Relaxed structures: Fd-3m YNi2(110) on P63/mmc MnSb(10-10)

2 cells of YNi2(110) on 3 of MnSb(10-10), with [001] along [1-21-3]; the film is strained by +0.6% and −0.6% in the plane and +0.2% along its normal. The learned potential PET-MAD placed the film on the substrate, for up to three pairs of terminations. DFT then relaxed up to 6 Å on each side of the interface, with the rest of the substrate held and the rest of the film rigid, and the same atoms of each slab alone.

The interface (24 Mn, 40 Ni, 24 Sb and 20 Y atoms), relaxed in r2SCAN+rVV10:
108
Lattice="4.1246 5.7632 0 -8.2493 5.7632 0 0 0 40.32" pbc="T T F"
Sb 0 1.441 7.114
Sb -4.125 7.204 7.114
Sb 0 7.204 7.114
Mn -2.062 2.882 8.305
Mn 2.062 2.882 8.305
Mn -6.187 5.763 8.305
Mn -2.062 5.763 8.305
Mn 2.062 5.763 8.305
Mn -2.062 8.645 8.305
Sb -4.125 4.322 9.495
Sb 0 4.322 9.495
Sb -4.125 10.086 9.495
Sb -2.062 1.441 10.686
Sb -6.187 7.204 10.686
Sb -2.062 7.204 10.686
Mn 0 0 11.877
Mn -4.125 2.882 11.877
Mn 0 2.882 11.877
Mn -4.125 5.763 11.877
Mn 0 5.763 11.877
Mn -4.125 8.645 11.877
Sb -6.187 4.322 13.067
Sb -2.062 4.322 13.067
Sb 2.062 4.322 13.067
Sb 0 1.441 14.258
Sb -4.125 7.204 14.258
Sb 0 7.204 14.258
Mn 2.036 2.9 15.413
Mn -6.161 5.74 15.443
Mn -2.058 5.749 15.425
Mn 2.047 5.772 15.441
Mn -2.051 2.885 15.452
Mn -2.051 8.643 15.463
Sb -4.159 10.088 16.574
Sb -4.088 4.301 16.679
Sb 0.005 4.354 16.668
Sb -6.201 7.21 17.737
Sb -1.965 7.165 17.804
Sb 2.024 7.225 17.837
Mn -4.121 8.591 18.89
Mn -0.035 2.879 19.007
Mn 4.003 5.779 18.959
Mn -3.908 5.773 19.067
Mn 0.008 5.796 19.156
Mn 0.065 8.517 19.258
Sb -2.099 10.075 19.763
Sb 1.997 4.389 20.349
Sb -1.958 4.308 20.416
Y -6.157 7.106 20.831
Ni -2.708 7.879 20.951
Ni -0.49 6.993 21.241
Y -1.893 1.485 21.781
Ni -0.01 4.57 22.121
Y -4.539 3.93 22.259
Ni -2.344 5.928 22.302
Y -3.785 10.181 22.299
Ni 1.986 3.115 22.617
Ni -4.29 7.272 22.619
Ni -2.212 8.077 23.535
Ni -2.137 3.78 23.551
Ni 1.996 5.194 23.639
Ni -6.319 6.536 23.641
Y -0.416 6.184 24.273
Y 0.217 2.896 24.543
Ni -2.143 1.594 24.803
Ni -6.308 4.428 24.777
Y -3.644 5.837 24.801
Ni 3.991 5.847 24.804
Ni -4.204 3.075 24.857
Y -4.82 8.732 24.921
Ni -2.155 8.049 26.041
Ni -2.144 3.748 26.057
Ni 1.912 5.179 26.054
Ni -6.341 6.566 26.092
Y -0.639 1.561 27.286
Ni 1.948 2.999 27.286
Y -4.764 4.443 27.286
Ni -0.12 4.438 27.286
Ni -2.177 5.881 27.286
Ni -4.244 7.32 27.286
Y 0.402 7.319 27.286
Y -3.723 10.2 27.286
Ni -2.187 3.711 28.543
Ni 1.955 5.176 28.501
Ni -6.312 6.593 28.543
Ni -2.17 8.058 28.501
Ni -0.111 0.126 29.836
Ni -2.177 1.569 29.829
Ni -4.236 3.007 29.836
Y 0.387 2.97 29.762
Ni -6.301 4.45 29.829
Y -3.738 5.852 29.762
Y -0.619 5.911 29.754
Y -4.743 8.793 29.754
Ni 1.973 5.203 30.95
Ni -2.152 8.084 30.95
Ni -2.24 3.635 31.116
Ni -6.364 6.516 31.116
Ni 1.946 2.989 32.058
Ni -0.121 4.44 32.051
Ni -2.179 5.871 32.058
Ni -4.245 7.321 32.051
Y -0.545 1.708 32.484
Y -4.67 4.589 32.484
Y 0.27 7.146 32.547
Y -3.855 10.028 32.547
Ni 1.948 5.166 33.219
Ni -2.177 8.048 33.219

The strained slab of Fd-3m YNi2(110) alone (40 Ni and 20 Y atoms), relaxed in r2SCAN+rVV10:
60
Lattice="4.1246 5.7632 0 -8.2493 5.7632 0 0 0 25.6" pbc="T T F"
Y -5.91 7.163 6.522
Ni -2.039 7.877 7.171
Y -4.402 4.062 7.938
Y -1.265 1.614 7.968
Y -3.697 10.028 7.993
Ni -4.114 7.205 8.245
Ni 1.92 3.025 8.326
Ni -0.093 4.389 8.336
Ni -2.064 5.828 8.335
Ni 0.115 7.167 8.517
Ni -6.317 6.439 9.223
Ni 1.937 5.172 9.332
Ni -2.179 3.644 9.417
Ni -2.107 8.007 9.442
Y 0.35 2.817 10.541
Ni 4.008 5.796 10.513
Y -3.751 5.766 10.582
Y -0.578 5.825 10.612
Ni 1.93 7.254 10.607
Y -4.757 8.707 10.633
Ni -0.095 8.692 10.63
Ni -2.18 10.137 10.566
Ni -6.321 6.502 11.844
Ni -2.176 3.639 11.901
Ni 1.968 5.087 11.852
Ni -2.173 7.991 11.88
Y -0.633 1.491 13.112
Ni 1.954 2.929 13.112
Y -4.758 4.372 13.112
Ni -0.114 4.367 13.112
Ni -2.171 5.81 13.112
Ni -4.238 7.249 13.112
Y 0.408 7.248 13.112
Y -3.717 10.13 13.112
Ni 1.961 5.106 14.328
Ni -2.164 7.987 14.328
Ni -2.181 3.64 14.37
Ni -6.306 6.522 14.37
Y 0.393 2.899 15.588
Y -3.732 5.781 15.588
Y -0.613 5.841 15.581
Y -4.737 8.722 15.581
Ni 4.019 5.818 15.663
Ni 1.954 7.261 15.656
Ni -0.105 8.7 15.663
Ni -2.171 10.143 15.656
Ni 1.979 5.132 16.777
Ni -2.146 8.013 16.777
Ni -2.234 3.564 16.943
Ni -6.359 6.446 16.943
Ni 1.952 2.919 17.884
Ni -0.115 4.369 17.878
Ni -2.173 5.8 17.884
Ni -4.239 7.251 17.878
Y -0.539 1.637 18.31
Y -4.664 4.519 18.31
Y 0.276 7.075 18.374
Y -3.849 9.957 18.374
Ni 1.954 5.096 19.046
Ni -2.171 7.977 19.046

The interface (24 Mn, 40 Ni, 24 Sb and 20 Y atoms), relaxed in r2SCAN+rVV10:
108
Lattice="4.1246 5.7632 0 -8.2493 5.7632 0 0 0 40.32" pbc="T T F"
Sb 0 1.441 7.332
Sb -4.125 7.204 7.332
Sb 0 7.204 7.332
Mn -2.062 2.882 8.523
Mn 2.062 2.882 8.523
Mn -6.187 5.763 8.523
Mn -2.062 5.763 8.523
Mn 2.062 5.763 8.523
Mn -2.062 8.645 8.523
Sb -4.125 4.322 9.714
Sb 0 4.322 9.714
Sb -4.125 10.086 9.714
Sb -2.062 1.441 10.904
Sb -6.187 7.204 10.904
Sb -2.062 7.204 10.904
Mn 0 0 12.095
Mn -4.125 2.882 12.095
Mn 0 2.882 12.095
Mn -4.125 5.763 12.095
Mn 0 5.763 12.095
Mn -4.125 8.645 12.095
Sb -6.187 4.322 13.286
Sb -2.062 4.322 13.286
Sb 2.062 4.322 13.286
Sb 0 1.441 14.476
Sb -4.125 7.204 14.476
Sb 0 7.204 14.476
Mn 2.056 2.876 15.646
Mn -6.181 5.771 15.648
Mn -2.088 2.896 15.656
Mn -2.036 5.75 15.657
Mn 2.037 5.758 15.677
Mn -2.036 8.651 15.676
Sb -4.125 10.084 16.754
Sb -0.001 4.236 16.866
Sb -4.124 4.407 16.864
Sb -2.055 1.476 18.044
Sb -6.185 7.209 18.04
Sb -2.072 7.173 18.045
Mn -0.025 0.025 19.087
Mn 0.015 5.759 19.12
Mn -4.096 8.626 19.101
Mn -0.019 8.649 19.122
Mn 0.03 2.673 19.602
Mn -4.149 5.969 19.585
Sb 2.132 4.303 20.092
Sb -2.131 10.125 20.099
Sb -2.065 4.318 20.217
Ni 0.25 0.738 21.479
Ni -4.223 3.792 21.521
Ni 0.094 4.843 21.519
Ni -4.38 7.887 21.48
Y -1.729 7.09 21.677
Y 1.715 7.312 21.701
Ni -0.001 2.785 22.736
Ni -4.127 5.846 22.741
Ni -2.062 4.318 22.751
Ni -6.189 7.196 22.882
Y 2.544 4.375 22.966
Y -2.546 10.015 22.971
Ni -4.156 3.557 23.94
Ni 0.035 5.076 23.937
Ni 0 0.665 23.992
Ni -4.128 7.966 23.992
Y -1.716 2.754 24.97
Y -2.403 5.887 24.962
Ni 0.003 7.199 25.185
Y 1.402 2.831 25.286
Ni 2.037 5.74 25.284
Y -5.522 5.799 25.288
Ni -2.035 8.657 25.287
Ni -4.125 10.079 25.323
Ni -0.019 0.709 26.484
Ni -4.088 3.615 26.462
Ni -0.035 5.016 26.46
Ni -4.104 7.923 26.483
Ni 0.005 2.875 27.706
Ni -2.062 4.314 27.706
Y 2.583 4.313 27.706
Ni -4.119 5.757 27.706
Ni -6.187 7.196 27.706
Y -1.541 7.195 27.706
Y 1.543 7.2 27.706
Y -2.582 10.082 27.706
Ni -0.014 0.691 28.958
Ni -4.139 3.573 28.958
Ni 0.017 5.06 28.954
Ni -4.107 7.942 28.954
Y -1.547 2.856 30.139
Y 1.554 2.894 30.14
Y -5.672 5.738 30.139
Y -2.571 5.775 30.14
Ni 2.062 5.758 30.285
Ni 0.002 7.198 30.278
Ni -2.063 8.64 30.285
Ni -4.123 10.079 30.278
Ni -0.059 0.628 31.525
Ni -4.184 3.51 31.525
Ni 0.061 5.12 31.525
Ni -4.063 8.002 31.525
Ni 0 2.876 32.411
Ni -2.063 4.313 32.399
Ni -4.125 5.757 32.411
Ni -6.188 7.195 32.399
Y 2.461 4.13 32.812
Y -1.664 7.012 32.812
Y 1.67 7.379 32.811
Y -2.455 10.26 32.811

The strained slab of Fd-3m YNi2(110) alone (40 Ni and 20 Y atoms), relaxed in r2SCAN+rVV10:
60
Lattice="4.1246 5.7632 0 -8.2493 5.7632 0 0 0 25.6" pbc="T T F"
Ni 0.027 0.734 7.216
Ni -4.096 3.614 7.217
Ni -0.018 4.995 7.216
Ni -4.142 7.875 7.215
Y 2.507 4.19 7.946
Y -2.496 10.182 7.947
Y -1.618 7.074 7.951
Y 1.627 7.297 7.956
Ni 0.005 2.864 8.392
Ni -2.057 4.305 8.394
Ni -4.119 5.745 8.391
Ni -6.182 7.186 8.392
Ni -0.022 0.665 9.506
Ni -4.147 3.547 9.506
Ni 0.033 5.063 9.506
Ni -4.092 7.945 9.505
Y -1.559 2.83 10.737
Y 1.573 2.9 10.734
Y -5.686 5.71 10.735
Ni 2.068 5.746 10.7
Y -2.554 5.781 10.736
Ni 0.005 7.187 10.704
Ni -2.057 8.627 10.7
Ni -4.119 10.068 10.703
Ni -0.001 0.695 11.98
Ni -4.126 3.576 11.981
Ni 0.012 5.034 11.98
Ni -4.113 7.915 11.98
Ni 0.01 2.864 13.233
Ni -2.058 4.303 13.233
Y 2.588 4.302 13.233
Ni -4.115 5.746 13.233
Ni -6.183 7.185 13.233
Y -1.537 7.184 13.233
Y 1.547 7.189 13.233
Y -2.578 10.071 13.233
Ni -0.01 0.68 14.485
Ni -4.135 3.562 14.485
Ni 0.022 5.049 14.481
Ni -4.103 7.93 14.481
Y -1.543 2.845 15.666
Y 1.558 2.882 15.667
Y -5.667 5.727 15.666
Y -2.567 5.764 15.667
Ni 2.066 5.747 15.812
Ni 0.006 7.187 15.805
Ni -2.059 8.629 15.812
Ni -4.118 10.068 15.805
Ni -0.055 0.617 17.052
Ni -4.179 3.499 17.052
Ni 0.065 5.109 17.052
Ni -4.059 7.991 17.052
Ni 0.004 2.864 17.938
Ni -2.059 4.302 17.925
Ni -4.12 5.746 17.938
Ni -6.184 7.184 17.925
Y 2.465 4.119 18.338
Y -1.66 7 18.338
Y 1.674 7.367 18.338
Y -2.451 10.249 18.338

The interface (24 Mn, 40 Ni, 24 Sb and 20 Y atoms), relaxed in r2SCAN+rVV10:
108
Lattice="4.1246 5.7632 0 -8.2493 5.7632 0 0 0 40.32" pbc="T T F"
Sb 0 1.441 7.175
Sb -4.125 7.204 7.175
Sb 0 7.204 7.175
Mn -2.062 2.882 8.366
Mn 2.062 2.882 8.366
Mn -6.187 5.763 8.366
Mn -2.062 5.763 8.366
Mn 2.062 5.763 8.366
Mn -2.062 8.645 8.366
Sb -4.125 4.322 9.556
Sb 0 4.322 9.556
Sb -4.125 10.086 9.556
Sb -2.062 1.441 10.747
Sb -6.187 7.204 10.747
Sb -2.062 7.204 10.747
Mn 0 0 11.938
Mn -4.125 2.882 11.938
Mn 0 2.882 11.938
Mn -4.125 5.763 11.938
Mn 0 5.763 11.938
Mn -4.125 8.645 11.938
Sb -6.187 4.322 13.128
Sb -2.062 4.322 13.128
Sb 2.062 4.322 13.128
Sb 0 1.441 14.319
Sb -4.125 7.204 14.319
Sb 0 7.204 14.319
Mn -2.054 2.887 15.491
Mn 2.035 2.87 15.492
Mn -6.194 5.759 15.533
Mn -2.035 5.774 15.493
Mn 2.052 5.758 15.491
Mn -2.054 8.649 15.533
Sb 0 4.32 16.698
Sb -4.077 4.369 16.662
Sb -4.172 10.042 16.657
Sb -2.063 1.441 17.84
Sb -6.192 7.194 17.905
Sb -2.058 7.212 17.905
Mn -4.066 2.853 18.959
Mn 4.063 5.791 18.957
Mn 0.056 2.873 19.08
Mn -0.055 5.769 19.073
Mn -3.961 5.808 19.186
Mn -4.285 8.607 19.168
Sb -6.187 4.325 19.743
Sb -2.028 3.974 20.561
Sb 2.024 4.66 20.558
Y -0.349 1.444 21.885
Y 0.34 7.186 21.883
Ni -0.002 4.315 22.129
Y -4.616 4.577 22.212
Ni -2.095 5.886 22.239
Ni -6.162 8.509 22.239
Y -3.638 9.814 22.209
Ni -4.129 7.196 22.339
Ni -2.075 3.554 23.296
Ni 2.068 5.077 23.295
Ni -6.228 6.469 23.452
Ni -2.028 7.925 23.452
Ni 2.059 7.197 24.523
Y 0.441 2.841 24.588
Ni -4.105 2.898 24.575
Ni 4.098 5.733 24.574
Y -0.446 5.789 24.587
Ni -2.066 10.079 24.641
Y -3.526 5.77 24.743
Y -4.729 8.626 24.741
Ni -2.055 3.576 25.847
Ni 2.048 5.054 25.847
Ni -6.227 6.446 25.909
Ni -2.03 7.948 25.908
Y -0.524 1.437 27.139
Y -4.649 4.318 27.139
Ni -0.005 4.314 27.139
Ni -2.062 5.756 27.139
Ni -4.129 7.195 27.139
Y 0.517 7.194 27.139
Ni -6.186 8.638 27.139
Y -3.608 10.076 27.139
Ni -2.07 3.591 28.367
Ni 2.062 5.041 28.365
Ni -6.195 6.473 28.367
Ni -2.063 7.923 28.365
Y 0.494 2.838 29.646
Y -3.631 5.719 29.646
Y -0.499 5.794 29.646
Y -4.624 8.676 29.646
Ni 4.12 5.758 29.659
Ni 2.059 7.199 29.651
Ni -0.005 8.64 29.659
Ni -2.065 10.08 29.651
Ni -2.101 3.543 30.828
Ni 2.093 5.091 30.828
Ni -6.226 6.425 30.828
Ni -2.032 7.973 30.828
Ni 2.058 2.875 31.959
Ni -0.004 4.317 31.961
Ni -2.066 5.757 31.959
Ni -4.129 7.198 31.961
Y -0.429 1.565 32.488
Y -4.554 4.447 32.488
Y 0.424 7.066 32.486
Y -3.701 9.948 32.486
Ni -2.036 3.641 33.114
Ni 2.031 4.994 33.112
Ni -6.16 6.522 33.114
Ni -2.094 7.876 33.112

The strained slab of Fd-3m YNi2(110) alone (40 Ni and 20 Y atoms), relaxed in r2SCAN+rVV10:
60
Lattice="4.1246 5.7632 0 -8.2493 5.7632 0 0 0 25.6" pbc="T T F"
Y -0.404 1.602 7.271
Y -4.529 4.484 7.271
Y 0.389 7.005 7.27
Y -3.736 9.887 7.27
Ni -2.071 5.745 7.635
Ni -6.195 8.627 7.635
Ni -0.009 4.304 7.651
Ni -4.133 7.186 7.651
Ni -2.12 3.52 8.537
Ni 2.103 5.089 8.537
Ni -6.244 6.402 8.537
Ni -2.022 7.97 8.537
Ni 2.054 7.186 9.776
Ni -0.008 8.627 9.773
Ni -2.071 10.068 9.776
Ni -4.133 11.508 9.773
Y 0.506 2.848 9.928
Y -3.619 5.73 9.928
Y -0.521 5.76 9.927
Y -4.645 8.642 9.927
Ni -2.093 3.553 11.099
Ni 2.076 5.056 11.098
Ni -6.218 6.434 11.099
Ni -2.048 7.938 11.098
Y -0.529 1.426 12.368
Y -4.654 4.308 12.368
Ni -0.01 4.303 12.368
Ni -2.067 5.746 12.368
Ni -4.134 7.185 12.368
Y 0.512 7.184 12.367
Ni -6.191 8.627 12.368
Y -3.613 10.065 12.367
Ni -2.075 3.581 13.595
Ni 2.057 5.031 13.594
Ni -6.2 6.463 13.595
Ni -2.068 7.912 13.594
Y 0.489 2.827 14.874
Y -3.636 5.709 14.874
Y -0.504 5.784 14.874
Ni 2.054 7.188 14.879
Ni -0.01 8.629 14.887
Y -4.629 8.665 14.874
Ni -2.071 10.07 14.879
Ni -4.134 11.511 14.887
Ni -2.106 3.533 16.057
Ni 2.088 5.08 16.056
Ni -6.231 6.415 16.057
Ni -2.037 7.962 16.056
Ni -0.009 4.306 17.189
Ni -2.071 5.746 17.187
Ni -4.134 7.188 17.189
Ni -6.196 8.628 17.187
Y -0.434 1.554 17.717
Y -4.559 4.436 17.717
Y 0.419 7.056 17.714
Y -3.706 9.937 17.714
Ni -2.041 3.63 18.343
Ni 2.026 4.984 18.34
Ni -6.165 6.512 18.343
Ni -2.099 7.866 18.34
